Relaxed surfaces of V2PtC (P63/mmc)

Miller indices refer to the conventional cell with roughly a = 2.9 Å, c = 12.7 Å. A slab's termination, or an adsorbate's site, needn't be the most stable one. Unless it was free, the lattice is the bulk crystal's, which may come from another functional.

A (0001) slab with Pt beyond the crystal's formula (C2Pt3V4), relaxed in r2SCAN:
9
Lattice="2.8811 0 0 -1.4406 2.4951 0 0 0 27.5861" pbc="T T F"
Pt 1.441 0.832 7.379
V 0 1.663 9.431
C 0 0 10.538
V 1.441 0.832 11.638
Pt 0 1.663 13.793
V 1.441 0.832 15.948
C 0 0 17.048
V 0 1.663 18.155
Pt 1.441 0.832 20.207
